Relaxed surfaces of SnGe3 (P-4m2)

Miller indices refer to the conventional cell with roughly a = 4.2 Å, c = 6.0 Å. A slab's termination, or an adsorbate's site, needn't be the most stable one. Unless it was free, the lattice is the bulk crystal's, which may come from another functional.

A (001) slab (18 Ge and 6 Sn atoms), relaxed in r2SCAN with the first 12 atoms held:
24
Lattice="4.1701 0 0 0 8.3402 0 0 0 30.4809" pbc="T T F"
Ge 0 2.085 11.483
Ge 0 6.255 11.483
Sn 0 0 13.069
Sn 0 4.17 13.069
Ge 2.085 0 14.655
Ge 2.085 4.17 14.655
Ge 2.085 2.085 16.034
Ge 2.085 6.255 16.034
Ge 0 2.085 17.412
Ge 0 6.255 17.412
Sn 0 0 18.998
Sn 0 4.17 18.998
Sn 0 8.142 6.857
Sn 0 5.333 7.645
Ge 2.085 8.301 8.604
Ge 2.085 4.161 8.703
Ge 2.085 2.015 10.059
Ge 2.085 6.337 10.138
Ge 2.085 4.071 20.526
Ge 2.085 0.031 20.671
Ge 2.085 6.183 22.013
Ge 2.085 2.15 22.108
Ge 0 5.035 22.733
Ge 0 2.662 23.52

A (103) slab (42 Ge and 14 Sn atoms), relaxed in r2SCAN with the first 20 atoms held:
56
Lattice="8.3402 0 0 0 13.8442 0 0 0 26.5935" pbc="T T F"
Sn 0 2.539 11.064
Sn 4.17 2.539 11.064
Ge 2.085 9.461 11.064
Ge 6.255 9.461 11.064
Ge 0 10.052 12.31
Ge 4.17 10.052 12.31
Ge 2.085 3.219 12.498
Ge 6.255 3.219 12.498
Ge 2.085 5.693 12.85
Ge 6.255 5.693 12.85
Sn 0 12.615 12.85
Sn 4.17 12.615 12.85
Ge 0 6.283 14.096
Ge 4.17 6.283 14.096
Ge 2.085 13.295 14.284
Ge 6.255 13.295 14.284
Ge 2.085 1.925 14.636
Ge 6.255 1.925 14.636
Sn 0 8.847 14.636
Sn 4.17 8.847 14.636
Ge 1.359 0.683 7.2
Ge 6.338 3.164 7.315
Sn 0.006 9.21 7.318
Ge 7.263 0.95 7.866
Ge 1.954 2.864 8.125
Sn 4.123 9.311 8.324
Ge 4.219 3.777 8.649
Ge 8.245 4.065 8.715
Ge 6.439 10.494 8.796
Ge 1.857 10.569 8.818
Sn 8.331 6.732 9.111
Ge 6.24 12.993 9.201
Ge 2.032 13.102 9.185
Sn 4.153 6.454 9.298
Ge 4.15 13.761 10.426
Ge 8.33 13.758 10.494
Ge 6.287 6.994 10.747
Ge 2.027 6.994 10.751
Ge 6.252 9.624 15.926
Ge 4.17 2.482 15.987
Ge 2.087 9.573 15.995
Ge 0.02 2.379 16.054
Ge 2.077 12.002 16.357
Ge 6.265 12.035 16.402
Sn 0.215 5.113 16.549
Sn 4.007 5.189 16.57
Ge 6.314 6.322 17.355
Ge 4.204 12.06 17.828
Ge 0.022 12.245 17.754
Sn 3.255 0.7 17.852
Ge 2.324 8.538 18.246
Ge 6.215 8.669 18.215
Ge 2.091 5.936 18.356
Ge 0.155 9.769 18.495
Sn 0.379 1.092 18.554
Ge 4.202 9.899 19.377

A (101) slab (15 Ge and 5 Sn atoms), relaxed in r2SCAN with the first 7 atoms held:
20
Lattice="4.1701 0 0 0 7.2487 0 0 0 28.8364" pbc="T T F"
Ge 2.085 6.147 11.464
Sn 0 2.451 13.962
Ge 2.085 6.075 13.962
Ge 0 7.202 14.755
Ge 2.085 3.748 14.874
Sn 0 0.052 17.373
Ge 2.085 3.676 17.373
Ge 2.085 3.018 6.742
Ge 0 4.054 7.685
Sn 0 6.655 7.69
Ge 2.085 0.941 8.155
Sn 0 4.934 10.402
Ge 2.085 1.214 10.607
Ge 0 2.406 11.309
Ge 0 4.801 18.212
Ge 2.085 1.361 18.266
Ge 2.085 1.433 20.762
Sn 0 4.648 20.931
Ge 2.085 6.239 20.995
Ge 0 2.183 22.049

A (102) slab (18 Ge and 6 Sn atoms), relaxed in r2SCAN with the first 10 atoms held:
24
Lattice="4.1701 0 0 0 10.233 0 0 0 28.6924" pbc="T T F"
Ge 0 0.817 11.888
Sn 0 3.435 11.972
Ge 2.085 6.852 13.181
Ge 2.085 4.355 13.265
Ge 0 7.651 14.304
Sn 0 0.037 14.389
Ge 2.085 3.454 15.597
Ge 2.085 0.956 15.682
Ge 0 4.252 16.72
Sn 0 6.871 16.805
Sn 0 9.457 7.239
Ge 2.085 0.573 8.482
Ge 2.085 3.028 8.784
Ge 0 4.321 9.337
Sn 0 7.14 9.317
Ge 2.085 7.658 10.862
Ge 2.085 10.157 10.868
Ge 2.085 0.184 17.991
Ge 2.085 7.945 17.972
Ge 0 0.802 19.27
Sn 0 3.696 19.4
Ge 2.085 7.247 20.381
Ge 0 8.696 20.524
Ge 2.085 4.676 20.944

A (113) slab (42 Ge and 14 Sn atoms), relaxed in r2SCAN:
56
Lattice="5.8974 0 0 0 21.2987 0 0 0 25.772" pbc="T T F"
Sn 5.396 20.464 7.084
Ge 4.276 5.869 7.861
Ge 2.092 12.05 7.966
Ge 1.733 16.596 7.955
Ge 4.779 1.529 8.156
Ge 5.631 3.815 8.564
Sn 3.181 18.956 8.591
Ge 2.758 14.381 8.678
Sn 5.243 8.154 8.986
Ge 4.019 10.608 9.26
Ge 1.255 20.865 9.277
Ge 2.878 1.411 9.738
Ge 0.154 12.078 9.664
Ge 4.87 14.257 9.844
Ge 1.7 3.603 9.925
Sn 0.262 16.551 10.218
Sn 2.953 5.938 10.274
Ge 1.303 7.972 10.843
Ge 4.451 18.515 10.881
Ge 2.879 9.849 11.366
Ge 0.06 20.402 11.388
Ge 4.431 1.057 11.678
Ge 1.464 11.839 11.737
Sn 5.797 3.311 11.93
Sn 3.038 13.98 11.862
Ge 4.355 5.478 12.474
Ge 1.585 16.111 12.457
Ge 5.863 7.401 12.886
Ge 3.075 18.05 12.886
Ge 4.355 9.324 13.298
Ge 1.585 19.99 13.315
Sn 5.797 11.491 13.842
Sn 3.038 0.822 13.91
Ge 1.464 2.963 14.035
Ge 4.431 13.745 14.094
Ge 2.879 4.953 14.406
Ge 0.06 15.699 14.384
Ge 1.303 6.83 14.929
Ge 4.451 17.586 14.891
Sn 2.953 8.864 15.498
Sn 0.262 19.55 15.554
Ge 1.7 11.199 15.847
Ge 4.87 0.545 15.928
Ge 2.878 13.392 16.034
Ge 0.154 2.724 16.108
Ge 4.019 4.194 16.512
Ge 1.255 15.236 16.495
Sn 5.243 6.648 16.786
Ge 2.758 0.421 17.094
Ge 5.631 10.987 17.208
Sn 3.181 17.145 17.181
Ge 4.779 13.273 17.616
Ge 2.092 2.752 17.806
Ge 1.733 19.505 17.817
Ge 4.276 8.933 17.911
Sn 5.396 15.636 18.688

A (110) slab (15 Ge and 5 Sn atoms), relaxed in r2SCAN with the first 8 atoms held:
20
Lattice="5.9291 0 0 0 5.8974 0 0 0 27.5492" pbc="T T F"
Ge 1.586 1.474 11.563
Ge 4.343 4.423 11.563
Sn 0 0 13.037
Ge 2.965 2.949 13.037
Ge 4.343 1.474 14.512
Ge 1.586 4.423 14.512
Ge 2.965 0 15.986
Sn 0 2.949 15.986
Sn 0.306 0.563 6.793
Ge 2.164 2.446 7.801
Ge 1.437 4.662 8.537
Ge 4.278 1.406 8.576
Sn 5.874 2.931 10.03
Ge 2.963 5.844 10.114
Ge 1.514 1.42 17.437
Ge 4.336 4.401 17.531
Ge 3.022 2.746 18.887
Sn 0.372 5.61 19.105
Ge 3.902 0.49 19.753
Ge 2.295 4.499 20.645

A (211) slab (42 Ge and 14 Sn atoms), relaxed in r2SCAN with the first 20 atoms held:
56
Lattice="8.3626 0 0 4.2485 13.861 0 0 0 26.7955" pbc="T T F"
Ge 2.102 5.656 11.174
Sn 6.283 5.656 11.174
Ge 4.226 12.586 11.174
Sn 8.407 12.586 11.174
Ge 4.119 6.217 12.539
Ge 8.448 6.349 12.477
Ge 6.243 13.147 12.539
Ge 10.572 13.28 12.477
Sn 2.079 1.872 12.953
Ge 6.261 1.872 12.953
Sn 4.204 8.802 12.953
Ge 8.385 8.802 12.953
Ge 8.278 2.433 14.318
Ge 4.244 2.566 14.256
Ge 10.402 9.363 14.318
Ge 6.368 9.496 14.256
Ge 4.181 5.018 14.732
Sn 8.363 5.018 14.732
Ge 6.306 11.949 14.732
Sn 10.487 11.949 14.732
Ge 5.58 10.583 7.168
Sn 4.148 5.081 7.53
Ge 10.687 13.4 7.468
Ge 11.538 11.126 7.865
Sn 6.425 12.916 8.098
Ge 8.18 5.592 8.556
Ge 6.038 6.802 8.736
Ge 4.416 0.215 8.867
Ge 2.132 6.494 8.855
Ge 8.326 0.158 8.972
Sn 10.373 9.173 9.209
Ge 4.196 2.771 9.337
Ge 6.18 9.364 9.324
Sn 8.319 2.856 9.396
Ge 4.173 10.093 10.639
Ge 2.186 3.225 10.734
Ge 8.264 9.932 10.67
Ge 6.136 3.067 10.835
Ge 8.318 12.582 15.94
Ge 4.359 12.663 16.067
Ge 6.16 5.496 16.172
Ge 2.18 5.581 16.211
Ge 8.273 1.223 16.454
Sn 3.959 1.301 16.491
Ge 10.471 8.192 16.576
Sn 5.971 8.214 16.686
Ge 8.316 9.269 17.419
Ge 5.346 3.656 17.824
Ge 6.27 1.353 17.929
Ge 1.805 1.49 18.024
Ge 8.263 11.693 18.22
Ge 3.859 8.716 18.322
Sn 3.64 11.463 18.434
Sn 2.723 4.178 18.63
Ge 5.956 12.787 18.567
Ge 10.072 13.081 19.502

A (111) slab (36 Ge and 12 Sn atoms), relaxed in r2SCAN:
48
Lattice="5.8974 0 0 0 13.2437 0 0 0 30.1214" pbc="T T F"
Ge 5.467 1.635 7.275
Sn 5.822 10.47 7.93
Sn 3.471 3.504 8.184
Ge 4.618 12.85 8.388
Ge 2.675 6.062 8.633
Ge 4.409 8.149 8.931
Ge 1.38 1.985 9.02
Ge 2.632 13.194 9.796
Ge 0.262 6.562 9.874
Ge 1.211 11.197 10.297
Ge 4.338 4.901 10.473
Sn 2.974 9.236 10.962
Sn 5.772 2.69 11.076
Ge 4.308 0.543 11.651
Ge 1.495 7.262 11.865
Ge 5.826 11.903 12.347
Ge 2.905 5.342 12.513
Ge 1.365 3.454 13.14
Ge 4.316 10.084 13.056
Sn 2.874 1.371 13.737
Sn 5.773 8.014 13.758
Ge 1.381 12.529 14.311
Ge 4.376 5.886 14.408
Ge 2.885 10.657 15
Ge 5.833 4.013 15.121
Ge 1.427 8.784 15.714
Ge 4.33 2.141 15.811
Sn 5.823 0.055 16.384
Sn 2.824 6.656 16.363
Ge 4.314 11.215 16.981
Ge 1.367 4.586 17.066
Ge 5.854 9.328 17.609
Ge 2.877 2.767 17.775
Ge 4.444 7.408 18.256
Ge 1.36 0.883 18.47
Sn 2.823 11.98 19.045
Sn 0.025 5.433 19.16
Ge 1.389 9.769 19.648
Ge 4.159 3.473 19.824
Ge 3.21 8.108 20.248
Ge 5.581 1.475 20.325
Ge 4.329 12.684 21.101
Ge 1.46 6.521 21.19
Ge 5.624 8.607 21.489
Ge 1.669 1.82 21.733
Sn 0.523 11.166 21.937
Sn 2.874 4.2 22.192
Ge 2.519 13.035 22.847

A (210) slab (42 Ge and 14 Sn atoms), relaxed in r2SCAN:
56
Lattice="9.3247 0 0 0 11.8582 0 0 0 27.3345" pbc="T T F"
Ge 6.381 2.081 7.847
Sn 0.558 5.209 7.81
Ge 5.094 8.237 7.877
Ge 1.984 11.357 7.912
Sn 8.508 0.08 8.037
Ge 3.849 1.428 8.154
Ge 7.492 4.188 8.952
Ge 2.867 9.11 9.022
Ge 6.97 9.877 9.039
Ge 2.352 3.257 9.085
Sn 5.539 6.05 9.63
Ge 0.905 7.427 9.63
Ge 0.805 1.419 9.915
Sn 5.543 0.147 9.967
Ge 3.745 4.413 10.821
Ge 8.377 8.767 10.798
Ge 8.294 2.924 10.941
Ge 3.703 10.318 11.009
Sn 1.872 6.05 11.709
Ge 6.51 7.383 11.738
Sn 1.817 0.028 11.903
Ge 6.479 1.586 11.942
Ge 4.632 3.034 12.74
Ge 0.068 4.327 12.667
Ge 4.744 8.896 12.742
Ge 9.294 10.188 12.669
Sn 7.468 5.832 13.624
Ge 2.818 7.595 13.622
Ge 2.777 1.665 13.713
Sn 7.452 11.761 13.711
Ge 0.851 2.967 14.593
Ge 0.963 8.963 14.594
Ge 5.625 4.259 14.666
Ge 5.527 10.256 14.667
Sn 3.778 5.957 15.431
Ge 8.44 7.515 15.393
Sn 3.723 0.121 15.626
Ge 8.41 1.454 15.596
Ge 1.892 4.389 16.326
Ge 6.625 8.853 16.394
Ge 6.542 2.837 16.536
Ge 1.85 10.342 16.514
Sn 0.052 6.076 17.367
Ge 4.79 7.348 17.42
Sn 0.056 0.121 17.705
Ge 4.689 1.498 17.704
Ge 3.243 9.186 18.25
Ge 2.728 3.181 18.313
Ge 7.949 3.948 18.295
Ge 7.428 10.117 18.383
Ge 1.746 7.357 19.18
Sn 6.411 6.009 19.298
Ge 3.611 5.428 19.423
Ge 0.501 2.308 19.458
Ge 8.538 8.01 19.488
Sn 5.037 11.138 19.525

A (112) slab (21 Ge and 7 Sn atoms), relaxed in r2SCAN:
28
Lattice="5.8974 0 0 0 8.3626 0 0 0 26.9705" pbc="T T F"
Ge 4.445 1.951 6.797
Ge 4.128 6.474 7.02
Sn 5.502 4.256 7.596
Ge 5.584 8.35 7.796
Sn 3.101 2.18 9.16
Ge 1.656 8.306 9.225
Ge 3.06 6.249 9.312
Ge 1.518 4.299 9.383
Ge 4.528 6.221 11.322
Sn 0.067 0.069 11.36
Ge 4.466 2.228 11.434
Ge 0.092 4.199 11.441
Ge 1.57 4.156 13.448
Ge 1.57 0.137 13.523
Ge 3.037 2.147 13.485
Sn 3.048 6.328 13.485
Ge 0.092 0.094 15.53
Ge 4.466 2.065 15.537
Sn 0.067 4.225 15.611
Ge 4.528 6.435 15.648
Ge 1.518 8.357 17.587
Ge 1.656 4.35 17.745
Ge 3.06 6.407 17.659
Sn 3.101 2.114 17.81
Ge 5.584 4.306 19.175
Sn 5.502 0.037 19.375
Ge 4.128 6.182 19.951
Ge 4.445 2.342 20.173
